Relaxed structures: amorphous SiO2/HfO2 with an oxide layer of 50% Sr and 50% Tc

Each slab has the added oxide between SiO2 below and HfO2 above. Learned potentials melted, quenched and relaxed it. DFT then relaxed only its middle, for up to 12 steps.

A slab (Hf24O114Si24Sr4Tc4), relaxed in r2SCAN:
170
Lattice="10.5 0 0 0 10.5 0 0 0 31" pbc="T T F"
O 6.88 1.986 5.369
O 9.453 3.037 5.359
O 0.9 5.006 5.463
O 8.8 5.603 5.583
O 7.811 8.13 5.604
O 8.746 0.333 5.742
O 3.539 5.602 5.76
Si 8.409 1.913 5.945
O 6.226 5.941 5.863
O 4.389 0.881 6.022
Si 9.922 4.499 5.979
O 1.839 7.519 5.973
O 4.967 3.49 6.068
Si 2.026 5.938 6.226
Si 7.684 6.596 6.206
Si 5.539 1.998 6.292
O 10.185 8.838 6.292
O 2.057 10.131 6.274
Si 4.941 5.082 6.379
Si 8.664 9.329 6.353
Si 1.22 8.806 6.716
Si 3.386 0.126 7.063
O 8.416 2.32 7.516
O 10.035 4.465 7.608
O 3.985 9.291 7.749
O 5.978 1.661 7.838
O 1.813 5.718 7.827
O 7.998 6.759 7.82
O 8.048 9.364 7.873
O 4.933 5.23 7.982
O 3.024 1.074 8.306
O 1.264 8.725 8.337
O 1.68 3.224 8.405
Si 0.859 4.606 8.522
O 5.887 7.891 8.531
Si 7.259 2.281 8.632
Si 7.469 8.053 8.672
Si 4.512 8.521 9.05
Si 2.791 2.377 9.196
O 6.759 3.714 9.203
Si 5.265 4.34 9.28
O 4.169 3.173 9.413
O 10.124 10.426 9.538
O 3.581 7.321 9.632
O 7.858 1.409 9.833
Si 0.712 9.234 9.753
O 0.53 4.916 10.073
O 7.747 8.2 10.258
O 4.861 9.464 10.337
Si 9.172 0.801 10.536
O 5.143 5.33 10.546
O 2.221 2.021 10.638
O 0.036 8.008 10.574
O 1.929 9.759 10.688
Si 3.956 6.364 10.903
O 10.097 1.932 11.203
O 2.668 5.582 11.418
Si 1.144 5.058 11.582
Si 7.88 8.879 11.729
O 8.585 10.316 11.675
Si 1.105 2.116 11.791
Si 4.84 8.97 11.879
O 4.568 7.36 12.042
Si 10.457 7.712 12.183
Si 2.029 9.9 12.321
O 1.142 3.636 12.358
O 0.308 6.157 12.42
O 6.394 9.044 12.453
O 8.883 7.949 12.62
O 3.626 9.701 12.652
O 1.462 0.859 12.762
O 1.034 8.723 12.889
O 4.273 2.131 13.041
O 7.044 2.298 13.159
O 5.473 4.597 13.643
Tc 5.613 2.875 13.817
Sr 6.017 6.88 14.46
O 8.132 5.401 14.939
O 3.268 7.598 14.934
O 3.193 10.393 15.349
O 5.593 2.43 15.533
O 10.414 2.873 15.873
O 5.318 8.713 15.976
O 10.486 0.196 16.112
Tc 3.372 8.877 16.077
O 10.477 5.963 16.215
Tc 8.811 6.079 16.378
O 8.454 7.749 16.38
O 6.179 6.206 16.662
Sr 6.485 0.27 16.823
Tc 10.355 1.62 16.983
O 1.93 8.666 17.07
Sr 5.439 4.087 17.539
O 8.739 1.658 17.741
O 8.408 5.167 17.861
Hf 5.585 7.558 17.931
O 4.065 9.008 17.912
O 1.188 1.807 18.08
O 4.086 6.225 18.428
O 6.901 9.127 18.466
O 6.105 1.443 18.795
O 3.933 3.631 19.341
Hf 2.412 8.925 19.268
O 0.583 9.796 19.377
O 3.077 0.312 19.604
O 6.649 3.915 19.599
O 1.442 3.961 19.647
O 6.623 6.862 19.623
O 1.571 7.056 19.6
Hf 7.7 2.004 19.741
O 9.203 7.158 19.672
Hf 2.847 5.463 19.807
Hf 2.619 2.172 19.902
Hf 8.116 5.358 20.029
Hf 8.056 8.772 20.049
O 9.146 3.453 20.079
O 8.682 0.297 20.288
O 4.098 8.252 20.455
Sr 5.097 0.095 20.915
Hf 5.328 3.635 21.175
Hf 0.228 3.876 21.232
Hf 0.221 7.202 21.168
Hf 0.095 10.405 21.155
O 4.236 5.418 21.271
Hf 5.435 7.084 21.275
O 1.064 1.88 21.361
O 3.91 2.21 21.423
O 9.537 5.505 21.488
O 6.776 2.084 21.562
O 6.734 8.741 21.572
O 9.485 8.785 21.607
O 1.557 8.933 21.61
O 6.811 5.383 21.694
O 1.567 5.477 21.67
O 0.372 0.169 23.314
O 5.623 0.172 23.318
O 0.371 3.665 23.31
O 5.622 3.67 23.319
O 0.37 7.168 23.311
O 5.622 7.17 23.317
O 2.903 0.168 23.509
O 8.153 0.174 23.513
O 2.902 3.671 23.506
O 8.151 3.672 23.512
O 2.901 7.169 23.51
O 8.151 7.173 23.518
Hf 1.788 1.919 23.791
Hf 7.037 1.922 23.802
Hf 1.789 5.418 23.792
Hf 7.039 5.422 23.802
Hf 1.789 8.919 23.794
Hf 7.04 8.923 23.8
Hf 4.375 0.169 24.901
Hf 9.627 0.171 24.901
Hf 4.373 3.669 24.901
Hf 9.627 3.669 24.899
Hf 4.376 7.168 24.902
Hf 9.629 7.17 24.902
O 0.425 1.92 25.271
O 3.23 1.922 25.317
O 5.673 1.919 25.278
O 8.482 1.923 25.326
O 0.425 5.417 25.267
O 3.23 5.419 25.323
O 5.674 5.421 25.277
O 8.484 5.42 25.328
O 0.425 8.915 25.27
O 3.231 8.92 25.324
O 5.673 8.919 25.274
O 8.483 8.926 25.328

A slab (Hf24O114Si24Sr4Tc4), relaxed in r2SCAN:
170
Lattice="10.5 0 0 0 10.5 0 0 0 31" pbc="T T F"
O 8.882 0.385 5.141
O 0.942 1.291 5.234
O 3.593 0.827 5.368
O 0.524 9.231 5.364
O 6.196 0.616 5.453
O 0.556 6.672 5.595
Si 10.387 0.167 5.721
O 7.774 2.646 5.934
O 2.601 3.229 5.876
Si 7.65 1.052 5.987
Si 2.325 1.642 5.977
O 9.667 4.363 6.092
O 2.803 8.039 6.1
Si 1.197 8.036 6.216
O 5.389 7.23 6.283
Si 4.857 0.524 6.352
O 7.023 5.058 6.357
Si 8.195 3.984 6.713
O 4.294 5.002 6.688
Si 0.125 5.529 6.662
Si 5.708 5.776 6.945
Si 4.173 8.086 6.961
Si 2.924 4.26 7.091
O 4.696 9.592 7.053
O 10.269 0.291 7.331
O 1.544 5.079 7.322
O 7.701 0.554 7.539
O 2.305 1.253 7.58
O 4.858 1.587 7.61
O 9.619 6.216 7.756
O 0.794 8.129 7.814
O 8.791 8.791 8.236
Si 8.999 10.402 8.241
O 8.339 3.732 8.31
Si 3.509 1.893 8.487
O 3.242 3.494 8.496
O 5.988 5.991 8.532
O 3.883 7.493 8.454
Si 9.894 7.629 8.492
Si 4.902 6.79 9.489
O 9.28 0.546 9.684
O 3.777 1.214 9.9
Si 8.678 3.854 9.906
O 10.274 3.526 10.099
O 10.021 7.331 10.077
O 5.516 8.039 10.28
O 4.092 5.786 10.515
O 6.953 10.415 10.496
O 7.83 2.597 10.564
O 8.411 5.307 10.647
Si 8.157 1.002 10.77
Si 6.572 8.943 11.105
O 1.754 2.009 11.245
Si 8.987 6.79 11.24
Si 3.349 1.806 11.322
O 7.816 7.95 11.273
Si 0.736 3.278 11.375
O 1.747 4.586 11.432
O 4.032 3.281 11.533
Si 3.354 4.754 11.525
O 8.752 0.769 12.239
O 3.787 0.747 12.452
O 5.804 9.35 12.475
O 10.323 2.885 12.64
O 9.563 6.772 12.727
O 3.305 8.139 12.944
O 3.604 5.352 13.068
O 6.189 1.292 13.222
Si 5.061 0.028 13.267
Si 9.746 1.478 13.33
O 5.874 6.936 13.45
O 0.402 0.436 13.702
Tc 4.201 6.929 13.727
O 6.827 3.996 14.193
Sr 0.604 8.572 14.246
Tc 5.997 2.54 14.527
O 4.351 2.926 14.507
O 8.853 1.951 14.602
Sr 8.212 5.977 14.663
O 4.543 10.22 14.707
Sr 2.451 1.133 14.794
O 1.838 3.627 14.751
O 9.989 4.544 15.15
O 1.317 6.421 15.345
O 3.946 7.079 15.371
Tc 1.527 4.81 15.944
O 6.298 1.901 16.032
Hf 9.476 3.016 16.186
O 2.009 9.633 16.209
O 9.878 9.138 16.402
O 0.374 1.578 16.704
O 3.115 4.898 16.73
O 7.788 7.374 16.686
O 3.469 1.773 16.95
O 7.834 3.712 16.966
Si 8.433 8.807 17.017
O 7.414 10.061 16.993
O 0.601 4.267 17.311
Hf 0.741 10.379 17.45
O 5.297 6.608 17.626
Sr 4.033 8.751 17.558
O 5.153 3.241 18.471
Tc 3.853 1.913 18.595
Hf 4.139 5.327 18.616
O 2.481 0.319 18.717
O 5.212 0.74 18.731
Hf 6.974 6.929 18.741
O 8.576 8.688 18.678
O 8.449 5.369 18.795
O 2.811 6.861 18.787
O 8.087 1.75 18.882
O 2.679 3.35 18.876
Hf 7.234 3.705 18.855
Hf 7.06 10.367 18.951
O 6.042 8.683 19.198
O 10.476 10.445 19.489
O 6.031 5.283 19.562
O 0.079 7.029 19.807
O 10.443 3.491 19.879
Hf 9.517 1.758 20.427
Hf 9.61 5.332 20.449
O 3.581 1.725 20.548
Hf 9.591 8.685 20.495
O 3.541 5.176 20.624
Hf 2.072 7.046 20.624
O 3.451 8.819 20.654
Hf 2.073 10.443 20.709
Hf 1.902 3.501 20.783
O 8.053 3.485 20.786
O 8.089 7.079 20.773
O 8.115 10.409 20.764
O 1.01 1.658 21.182
O 1.076 5.277 21.241
O 0.996 8.816 21.235
O 5.552 0.018 21.91
O 5.519 3.478 21.974
O 5.518 7.006 21.965
O 8.973 1.723 22.407
O 8.976 5.256 22.416
Hf 4.534 8.745 22.442
O 3.077 0.067 22.543
Hf 4.589 1.742 22.535
O 3.039 3.435 22.528
Hf 4.571 5.258 22.477
O 3.058 6.993 22.521
O 8.98 8.757 22.452
Hf 7.469 0.001 22.8
Hf 7.469 3.499 22.798
Hf 7.468 7.003 22.797
O 6.579 1.75 23.423
O 6.58 5.251 23.415
O 6.578 8.75 23.424
O 0.554 3.491 23.454
O 0.553 6.996 23.456
O 0.553 10.494 23.465
Hf 9.991 1.748 24.17
Hf 9.992 5.249 24.157
Hf 9.991 8.749 24.166
O 3.631 1.746 24.343
O 3.633 5.25 24.342
Hf 2.304 3.496 24.39
Hf 2.305 6.997 24.392
O 3.635 8.749 24.354
Hf 2.306 10.494 24.396
O 8.777 3.498 24.517
O 8.774 6.993 24.512
O 8.774 10.494 24.523
O 1.265 1.749 25.239
O 1.266 5.244 25.23
O 1.264 8.743 25.237

A slab (Hf24O114Si24Sr4Tc4), relaxed in r2SCAN:
170
Lattice="10.5 0 0 0 10.5 0 0 0 31" pbc="T T F"
O 8.595 2.858 5.416
O 0.786 3.398 5.592
O 10.207 0.818 5.68
O 5.875 2.416 5.737
O 2.65 5.409 5.754
O 3.262 2.797 5.891
Si 10.053 2.413 6.018
O 3.583 8.041 5.964
O 1.741 9.798 5.956
O 4.184 0.282 6.176
Si 7.246 3.088 6.317
Si 2.167 3.931 6.295
Si 4.482 1.883 6.421
O 9.866 8.601 6.374
O 5.073 6.066 6.528
Si 0.245 10.005 6.49
O 7.181 4.684 6.6
Si 3.532 6.531 6.568
O 7.477 7.368 6.566
Si 3.209 9.513 6.552
Si 6.567 6.095 7.103
Si 8.673 8.107 7.398
O 10.048 2.59 7.628
O 7.49 2.323 7.726
O 2.063 4.099 7.93
O 4.572 2.184 8.011
O 2.935 6.519 8.089
O 0.291 10.341 8.081
O 3.147 9.309 8.154
O 8.343 9.506 8.193
Si 8.811 2.454 8.648
O 6.499 6.269 8.724
O 8.938 7.068 8.667
Si 2.335 5.307 9.001
Si 9.527 10.202 9.09
Si 5.014 1.895 9.499
O 8.47 3.766 9.484
O 9.071 1.171 9.59
Si 3.312 9.859 9.71
O 0.98 5.542 9.822
Si 7.689 6.664 9.752
O 3.716 0.936 9.922
O 6.267 0.951 9.914
O 5.671 3.375 9.975
O 3.489 5.019 10.156
O 9.892 9.306 10.363
Si 7.168 3.87 10.461
O 4.399 8.938 10.527
O 1.929 9.585 10.496
O 7.513 7.982 10.669
O 7.362 5.441 10.848
Si 0.685 8.932 11.272
Si 6.7 1.235 11.463
Si 0.702 5.714 11.451
O 7.533 2.682 11.571
O 0.758 7.364 11.587
Si 3.587 5.263 11.781
O 7.616 10.466 11.817
O 9.923 4.984 11.999
Si 4.459 8.373 12.042
Si 7.406 8.871 12.005
O 4.108 6.802 12.116
O 2.045 5.192 12.267
O 5.418 1.436 12.373
O 4.528 4.289 12.681
O 5.962 8.536 12.66
O 0.473 9.678 12.7
O 8.572 8.575 13.089
O 3.52 9.235 13.066
Sr 9.013 3.357 13.455
Si 9.715 9.601 13.71
Hf 4.894 2.64 13.921
O 2.711 2.905 14.034
O 9.423 0.535 14.31
O 6.804 3.045 14.438
O 8.729 5.864 14.484
Si 3.614 9.886 14.553
O 4.321 0.791 14.735
O 0.429 4.108 14.684
O 10.062 8.515 14.999
Tc 1.953 3.791 15.315
O 2.826 5.263 15.437
Sr 4.966 6.398 15.43
Tc 8.789 7.25 15.435
O 2.157 9.911 15.371
O 7.214 7.846 15.516
O 4.162 8.682 15.563
O 4.772 3.39 15.906
Sr 10.491 0.697 16.429
Hf 6.785 3.477 16.432
O 1.828 2.467 16.499
O 8.832 3.279 16.507
O 9.211 6.782 16.974
Tc 2.693 8.846 16.955
O 6.572 5.402 17.069
O 0.976 4.769 17.276
O 2.998 7.179 17.395
O 1.069 9.065 17.393
O 8.866 9.722 17.557
Sr 3.865 2.084 17.886
O 6.208 9.548 17.916
O 6.506 2.371 18.015
O 3.49 9.907 18.001
Hf 9.928 3.768 18.092
Tc 7.659 9.481 18.725
O 10.267 1.855 18.755
Hf 1.949 5.567 18.892
Hf 6.84 5.922 18.952
O 8.668 4.953 19.234
O 0.949 7.268 19.242
O 3.399 4.186 19.29
O 5.318 7.164 19.289
O 7.877 7.859 19.355
O 5.01 0.963 19.701
O 0.615 4.38 19.745
O 6.011 4.336 19.832
O 7.761 0.282 19.875
Hf 6.576 2.306 20.05
O 2.212 1.173 20.283
Hf 0.312 1.088 20.565
O 2.916 6.321 20.837
O 8.267 2.885 20.867
O 2.923 9.05 20.857
Hf 4.332 4.537 21.043
Hf 1.195 7.825 21.048
Hf 4.521 7.783 21.016
Hf 3.882 0.442 21.155
Hf 9.653 4.355 21.153
O 0.294 9.663 21.36
O 5.115 2.653 21.567
O 5.358 9.534 21.595
O 0.275 2.712 21.66
O 5.462 6.082 21.669
O 0.1 6.163 21.664
O 4.121 0.863 23.26
O 9.372 0.869 23.254
O 4.117 4.367 23.258
O 9.366 4.369 23.255
O 4.12 7.867 23.261
O 9.369 7.861 23.258
O 6.649 0.863 23.447
O 6.645 4.363 23.448
O 6.646 7.864 23.449
O 1.397 0.862 23.456
O 1.395 4.363 23.461
O 1.397 7.857 23.459
Hf 0.282 2.612 23.742
Hf 5.531 2.612 23.739
Hf 0.281 6.11 23.748
Hf 5.53 6.113 23.738
Hf 0.284 9.61 23.741
Hf 5.53 9.614 23.742
Hf 2.868 0.861 24.846
Hf 8.118 0.863 24.837
Hf 2.869 4.361 24.847
Hf 8.115 4.362 24.839
Hf 2.868 7.859 24.848
Hf 8.116 7.862 24.84
O 4.161 2.612 25.212
O 9.409 2.615 25.21
O 4.164 6.113 25.215
O 9.41 6.112 25.219
O 4.162 9.615 25.218
O 9.41 9.616 25.208
O 1.72 2.611 25.272
O 6.968 2.613 25.265
O 1.721 6.11 25.279
O 6.969 6.113 25.264
O 1.719 9.609 25.271
O 6.969 9.613 25.266

A slab (Hf24O114Si24Sr4Tc4), relaxed in r2SCAN:
170
Lattice="10.5 0 0 0 10.5 0 0 0 31" pbc="T T F"
O 2.804 2.815 5.411
O 8.186 3.61 5.392
O 4.209 0.537 5.622
O 5.684 2.677 5.559
O 9.304 6.249 5.649
O 0.268 4.088 5.732
O 7.726 0.898 5.776
O 0.856 7.983 5.834
Si 4.201 2.12 5.984
Si 7.235 2.443 6.067
Si 9.264 4.665 6.066
O 3.549 8.567 6.142
O 8.827 8.846 6.075
O 6.186 9.282 6.055
Si 1.425 3.113 6.303
Si 9.853 7.605 6.385
Si 4.667 9.713 6.443
Si 7.643 9.903 6.468
O 0.707 1.694 6.697
Si 2.077 8.446 6.817
O 1.689 9.894 7.422
O 4.124 2.274 7.59
O 8.797 4.752 7.62
O 7.365 2.613 7.689
O 1.978 3.761 7.688
Si 0.971 0.713 7.979
O 2.145 7.383 8.05
O 10.065 7.369 8.011
O 4.688 10.034 8.031
O 7.71 10.076 8.079
Si 2.926 2.761 8.557
Si 7.881 3.848 8.607
O 10.11 0.345 8.742
O 1.993 1.491 8.987
Si 0.854 7.152 9.015
O 6.545 4.529 9.236
Si 8.664 10.413 9.329
Si 4.741 10.135 9.61
O 3.559 3.549 9.761
O 8.878 3.559 9.846
O 0.928 5.712 9.777
O 4.851 1.137 10.221
O 0.839 8.233 10.238
O 8.012 1.076 10.253
O 8.807 9.156 10.34
O 5.996 9.349 10.288
O 3.423 9.472 10.294
O 6.253 6.814 10.378
Si 6.264 5.243 10.668
Si 3.652 3.88 11.32
Si 6.026 8.089 11.315
Si 8.814 3.959 11.418
O 4.863 4.934 11.402
Si 1.021 5.333 11.369
O 7.477 4.836 11.664
Si 4.883 1.336 11.85
O 2.186 4.318 11.766
Si 7.923 1.308 11.859
O 10.105 4.776 11.86
Si 0.918 8.122 11.864
Si 3.544 9.259 11.911
Si 8.649 9.054 11.956
O 4.609 8.037 12.123
O 4.02 2.622 12.243
O 1.37 6.634 12.235
O 6.402 1.558 12.31
O 8.765 2.607 12.293
O 7.302 8.233 12.3
O 9.982 8.385 12.543
O 2.062 9.073 12.486
O 8.526 0.025 12.616
O 4.22 0.064 12.584
O 1.074 1.528 13.593
O 6.03 3.76 14.86
O 5.864 7.431 14.905
O 5.591 1.026 15.07
O 0.247 3.587 15.127
Tc 0.869 1.969 15.201
O 1.105 7.708 15.202
O 3.835 5.621 15.555
O 10.243 0.817 15.808
O 2.51 1.846 15.858
Tc 6.131 2.417 15.863
Tc 4.839 6.903 16.122
O 7.775 2.246 16.412
O 9.199 7.985 16.42
O 3.764 8.151 16.593
Tc 0.371 7.792 16.701
Sr 2.85 4.016 17.221
Sr 9.296 4.205 17.19
Sr 3.789 0.082 17.254
O 5.107 2.635 17.265
O 5.774 6.227 17.435
Sr 8.401 10.396 17.361
O 0.665 6.211 17.467
O 0.941 9.25 17.462
O 0.688 2.805 17.61
O 6.061 9.78 17.63
O 7.236 4.292 19.229
O 2.027 0.723 19.272
O 7.289 1.012 19.306
O 7.245 7.777 19.349
O 9.955 0.707 19.353
O 4.715 0.885 19.425
O 4.673 4.324 19.377
O 1.971 4.432 19.379
O 9.953 4.424 19.446
O 9.98 7.87 19.389
O 1.982 7.816 19.464
O 4.732 7.827 19.457
Hf 0.771 2.496 19.568
Hf 6.027 9.514 19.583
Hf 6.022 6.101 19.676
Hf 6.02 2.606 19.758
Hf 0.81 6.117 19.832
Hf 0.819 9.553 19.798
Hf 3.38 0.822 20.939
Hf 8.615 0.873 20.918
Hf 3.363 4.339 20.94
Hf 8.591 4.333 20.931
Hf 8.606 7.842 20.9
O 2.261 2.566 21.032
Hf 3.399 7.845 20.962
O 7.535 9.62 21.034
O 7.479 6.05 21.126
O 7.443 2.631 21.216
O 2.238 9.601 21.233
O 9.996 2.561 21.296
O 2.247 6.08 21.265
O 4.777 2.607 21.388
O 4.789 6.066 21.353
O 10.008 6.122 21.396
O 4.76 9.603 21.363
O 10.035 9.583 21.395
O 3.621 0.847 23.057
O 8.872 0.84 23.058
O 3.618 4.336 23.054
O 8.869 4.344 23.057
O 3.623 7.842 23.053
O 8.871 7.84 23.058
O 6.151 0.841 23.248
O 0.899 7.84 23.247
O 0.898 0.84 23.255
O 0.896 4.341 23.253
O 6.147 4.339 23.251
O 6.149 7.842 23.254
Hf 5.032 2.589 23.541
Hf 10.284 2.59 23.541
Hf 5.036 6.09 23.537
Hf 10.283 6.09 23.542
Hf 5.037 9.592 23.539
Hf 10.285 9.589 23.542
Hf 2.371 0.84 24.643
Hf 7.62 0.84 24.641
Hf 2.37 4.339 24.64
Hf 7.617 4.339 24.641
Hf 2.371 7.839 24.636
Hf 7.621 7.84 24.644
O 3.663 2.592 25.017
O 8.912 2.593 25.012
O 3.665 6.089 25.007
O 8.914 6.092 25.017
O 3.665 9.592 25.009
O 8.915 9.59 25.015
O 1.222 2.591 25.069
O 6.471 2.59 25.067
O 1.224 6.093 25.066
O 6.473 6.09 25.066
O 1.224 9.587 25.067
O 6.473 9.594 25.069

A slab (Hf24O114Si24Sr4Tc4), relaxed in r2SCAN:
170
Lattice="10.5 0 0 0 10.5 0 0 0 31" pbc="T T F"
O 7.322 1.73 5.425
O 6.641 9.567 5.505
O 9.236 10.458 5.534
O 0.609 8.67 5.65
O 7.77 4.581 5.743
O 7.495 7.1 5.691
O 1.306 0.767 5.894
Si 7.697 0.242 5.977
O 10.034 6.24 5.956
O 4.83 7.526 6.093
O 2.22 6.694 6.15
Si 6.352 8.117 6.237
Si 0.179 10.134 6.188
Si 7.357 3.101 6.332
Si 8.454 5.959 6.333
O 3.028 2.708 6.364
O 4.219 4.967 6.453
Si 0.727 7.261 6.451
Si 3.73 6.478 6.717
O 5.844 3.1 6.949
Si 1.938 1.7 7.066
Si 4.263 3.494 7.12
O 8.655 2.882 7.26
O 7.672 0.173 7.611
O 6.643 8.289 7.82
O 0.143 10.117 7.819
O 0.671 2.4 7.866
O 8.443 6.073 7.966
O 0.541 7.594 8.051
O 2.887 0.908 8.152
O 3.634 6.554 8.315
Si 9.725 2.888 8.448
Si 7.491 9.409 8.62
O 3.903 3.24 8.712
Si 0.024 8.908 8.899
O 10.012 4.357 9.082
O 8.925 8.864 9.191
Si 3.453 1.846 9.345
Si 8.752 5.339 9.509
O 9.042 1.923 9.584
Si 3.962 6.84 9.844
O 6.638 9.841 9.884
O 4.735 1.152 10.014
O 5.279 5.825 9.967
O 4.347 8.42 10.127
O 1.025 8.97 10.141
O 7.825 4.125 10.227
O 2.358 2.217 10.494
Si 8.243 2.648 10.815
O 8.89 6.352 10.792
Si 5.649 9.055 10.87
O 2.866 6.449 10.971
O 6.848 1.97 11.35
O 5.375 5.281 11.308
Si 5.406 1.26 11.485
O 6.417 7.813 11.519
Si 1.369 9.474 11.623
O 2.638 10.469 11.741
Si 2.582 1.563 11.955
O 9.37 2.448 12.005
O 5.484 10.211 12.027
O 0.071 10.349 12.036
Si 5.844 6.519 12.323
O 4.158 1.98 12.361
Si 8.705 6.598 12.503
Si 2.848 6.861 12.573
O 1.839 8.236 12.58
Si 10.195 1.243 12.811
O 1.28 1.941 12.88
O 7.191 6.024 13.044
O 4.448 7.097 12.987
O 8.835 8.125 13.046
O 9.819 5.773 13.31
O 2.157 5.945 13.642
O 5.055 4.046 13.692
O 6.005 1.386 14.026
Sr 0.758 4.116 14.004
O 9.407 0.906 14.12
Sr 7.672 9.831 14.295
Tc 4.914 2.605 14.521
Sr 0.287 7.679 14.562
O 3.283 2.188 14.789
O 9.672 3.67 15.915
O 5.491 3.055 16.136
O 2.095 4.024 16.216
O 1.094 10.454 16.201
O 4.351 0.173 16.427
O 9.12 8.622 16.412
O 6.456 8.858 16.538
O 1.472 6.524 16.635
O 6.803 6.098 16.884
O 4.112 5.963 16.993
Sr 2.442 1.664 17.189
Tc 2.48 5.317 17.305
O 9.399 5.932 17.366
Tc 9.288 4.202 17.513
Hf 5.717 4.603 17.468
Tc 5.174 9.641 17.535
Hf 10.432 9.853 17.518
O 7.639 3.596 17.645
Hf 7.844 7.598 17.579
O 3.806 8.579 18.082
O 3.847 3.781 18.232
O 8.948 0.53 18.276
O 0.322 3.561 18.274
O 6.082 0.36 18.455
O 0.791 8.322 18.487
O 0.928 0.709 19.044
O 2.068 5.415 19.14
O 6.128 8.011 19.051
O 8.797 7.953 19.416
O 5.869 4.698 19.458
O 9.003 4.479 19.619
O 3.763 0.821 19.675
Hf 9.015 0.92 20.143
Hf 3.908 8.149 20.075
Hf 3.815 4.243 20.152
O 7.404 2.223 20.348
Hf 0.458 4.249 20.299
Hf 0.316 8.052 20.306
Hf 5.772 0.933 20.428
O 2.188 3.02 20.518
Hf 2.039 0.828 20.578
O 2.262 9.093 20.604
Hf 7.349 4.358 20.708
Hf 7.208 8.133 20.689
O 7.503 10.162 20.703
O 4.129 6.256 20.836
O 10.088 2.537 21.028
O 4.899 2.751 21.045
O 0.048 6.145 20.985
O 5.046 9.465 21.023
O 10.104 9.797 21.021
O 7.54 6.231 21.186
O 0.921 0.911 22.636
O 6.17 0.911 22.625
O 0.919 4.409 22.632
O 6.168 4.414 22.626
O 0.921 7.915 22.631
O 6.169 7.911 22.624
O 3.642 0.915 22.818
O 8.895 0.912 22.826
O 3.638 4.412 22.817
O 8.893 4.413 22.825
O 3.643 7.913 22.825
O 8.891 7.915 22.82
Hf 4.758 2.664 23.105
Hf 10.01 2.663 23.117
Hf 4.756 6.162 23.107
Hf 10.006 6.165 23.111
Hf 4.759 9.664 23.105
Hf 10.01 9.662 23.116
Hf 2.177 0.912 24.217
Hf 7.422 0.911 24.211
Hf 2.172 4.411 24.215
Hf 7.419 4.412 24.212
Hf 2.172 7.912 24.216
Hf 7.419 7.912 24.21
O 0.878 2.664 24.593
O 3.322 2.662 24.634
O 6.126 2.665 24.579
O 8.567 2.662 24.638
O 0.874 6.167 24.584
O 3.317 6.158 24.636
O 6.122 6.163 24.582
O 8.565 6.165 24.635
O 0.88 9.661 24.591
O 3.323 9.665 24.635
O 6.127 9.663 24.579
O 8.568 9.66 24.638
